Relaxed point defects in LaPd (Cmcm)

Each is one defect in a periodic cell, named by the atoms that it adds and removes. Nearby atoms may have rearranged, and its site needn't be the most stable one. Unless it was free, the lattice is the bulk crystal's, which may come from another functional.

One Pd vacancy (La24Pd23), relaxed in r2SCAN:
47
Lattice="0 11.091 0 -5.9552 -5.5455 -9.3061 -23.8209 0 -18.6122" pbc="T T T"
Pd -25.804 0.979 -24.432
La -25.809 4.044 -24.431
Pd -25.808 -0.977 -22.115
La -23.821 1.505 -22.09
Pd -23.821 4.578 -22.107
La -25.817 7.037 -22.121
Pd -19.849 -4.566 -19.772
La -19.854 -1.502 -19.773
Pd -21.853 0.981 -19.773
La -21.81 4.077 -19.82
Pd -23.821 6.51 -19.793
La -23.821 9.578 -19.806
La -17.866 -4.024 -17.449
Pd -17.866 -0.956 -17.449
La -19.882 1.493 -17.449
Pd -19.912 4.578 -17.449
La -21.869 7.042 -17.449
Pd -21.874 10.093 -17.449
La -15.877 -1.502 -15.125
Pd -17.866 0.969 -15.132
Pd -13.878 0.981 -15.125
La -17.866 4.056 -15.145
La -13.921 4.077 -15.078
Pd -15.882 6.525 -15.126
Pd -13.898 -0.977 -12.783
La -15.87 1.491 -12.814
La -11.91 1.505 -12.808
Pd -15.878 4.569 -12.809
Pd -11.91 4.578 -12.791
La -13.907 7.037 -12.777
Pd -7.923 -4.565 -10.467
La -7.966 -1.468 -10.514
Pd -9.927 0.979 -10.466
La -9.922 4.044 -10.467
Pd -11.91 6.514 -10.46
La -11.91 9.601 -10.447
La -5.955 -4.141 -8.143
La -7.907 1.497 -8.143
Pd -7.902 4.547 -8.143
La -9.894 7.039 -8.143
Pd -9.864 10.124 -8.143
La -3.944 -1.468 -5.772
Pd -5.955 0.964 -5.799
La -5.955 4.033 -5.786
Pd -3.987 6.526 -5.819
La -3.959 1.491 -3.471
Pd -3.968 4.569 -3.477
